Relaxed structures from a DFT study of the aqueous cleavage of the Ga-P bond of GaCl2(H2O)-PH2 (a cluster model of GaP) by HF; 3 further explicit waters

They can include metastable forms and fragments. Learned potentials proposed many of the starting structures.

The reactants' complex (2 Cl, 1 F, 1 Ga, 11 H, 4 O and 1 P atoms, singlet), relaxed in B3LYP-D4 in a continuum of water:
20
pbc="F F F"
O 0.309 -1.503 -1.634
Ga -1.223 1.558 -0.108
Cl -2.863 2.222 1.255
Cl 0.702 2.34 0.792
P -1.344 1.817 -2.42
F 2.372 -1.513 1.887
O -0.242 -1.104 2.593
O 2.333 -0.323 -0.208
O -1.18 -0.366 0.281
H 0.324 -2.464 -1.771
H 0.101 -1.115 -2.501
H -1.462 3.232 -2.342
H -2.747 1.593 -2.471
H 0.717 -1.26 2.447
H -0.287 -0.374 3.231
H -0.826 -0.643 1.192
H 1.945 0.553 -0.011
H 1.668 -0.766 -0.792
H -0.667 -0.872 -0.408
H 2.369 -1.012 0.988

The products' complex (2 Cl, 1 F, 1 Ga, 11 H, 4 O and 1 P atoms, singlet), relaxed in B3LYP-D4 in a continuum of water:
20
pbc="F F F"
O -0.353 -0.655 0.869
Ga 0.273 -0.967 -0.9
Cl -0.155 0.739 -2.206
Cl 2.374 -1.559 -0.799
P 3.312 1.986 -0.168
F -0.747 -2.381 -1.439
O 0.966 1.174 2.127
O -2.892 -0.295 0.973
O -3.434 -2.055 -1.018
H -1.361 -0.467 0.94
H 1.688 1.453 1.52
H 4.502 1.218 -0.227
H 3.95 3.248 -0.292
H 2.983 1.853 -1.539
H 1.418 0.829 2.914
H -3.197 -0.882 0.231
H -3.139 0.605 0.708
H 0.155 0.061 1.388
H -3.845 -1.685 -1.815
H -2.5 -2.222 -1.268

An intermediate (2 Cl, 1 F, 1 Ga, 11 H, 4 O and 1 P atoms, singlet), relaxed in B3LYP-D4 in a continuum of water:
20
pbc="F F F"
O -1.643 -1.071 1.281
Ga -0.659 2.298 -0.707
Cl -0.957 4.198 -1.849
Cl -2.391 2.121 0.737
P 1.399 1.85 0.3
F -1.066 0.995 -1.997
O 1.093 -1.224 1.637
O -1.207 -1.427 -1.2
O 1.135 -2.386 -0.857
H -1.895 -0.131 1.349
H -0.703 -1.11 1.582
H 1.486 3.109 0.952
H 2.187 2.225 -0.82
H 1.388 -0.309 1.446
H -1.465 -1.306 -0.2
H 1.585 -1.502 2.426
H -0.249 -1.812 -1.167
H -1.146 -0.494 -1.574
H 1.276 -2.039 0.058
H 1.832 -1.984 -1.398

An intermediate (2 Cl, 1 F, 1 Ga, 11 H, 4 O and 1 P atoms, singlet), relaxed in B3LYP-D4 in a continuum of water:
20
pbc="F F F"
O 0.097 -1.219 -0.832
Ga -0.574 -0.256 0.806
Cl -1.493 1.452 -0.328
Cl -1.867 -1.993 1.394
P -1.053 0.907 3.038
F 1.201 -0.134 1.351
O 2.926 1.391 -0.048
O -1.812 -1.993 -2.529
O 1.893 0.126 -2.232
H -0.624 -1.518 -1.455
H 0.762 -0.704 -1.385
H -0.66 0.232 4.21
H -2.4 1.194 3.331
H 2.309 0.908 0.547
H 2.691 2.326 0.049
H -0.458 2.168 3.241
H -2.602 -1.435 -2.448
H -2.127 -2.891 -2.339
H 1.477 0.753 -2.843
H 2.312 0.684 -1.528

An intermediate (2 Cl, 1 F, 1 Ga, 11 H, 4 O and 1 P atoms, singlet), relaxed in B3LYP-D4 in a continuum of water:
20
pbc="F F F"
O 0.144 1.531 1.117
Ga -1.441 0.646 1.512
Cl -3.115 2.084 1.626
Cl -1.194 -0.508 3.373
P -2.002 -0.899 -0.244
F 2.181 0.538 1.773
O 1.706 -1.743 0.396
O 0.972 -0.729 -2.041
O 0.303 1.853 -1.53
H 1.242 1.004 1.483
H 0.22 1.727 0.139
H -2.021 -0.335 -1.528
H -3.283 -1.45 -0.082
H 1.914 -0.96 0.954
H 1.257 -1.119 -1.176
H 0.936 -2.152 0.82
H -1.149 -2.006 -0.346
H 1.725 -0.854 -2.637
H 0.589 0.937 -1.782
H 1.017 2.437 -1.827
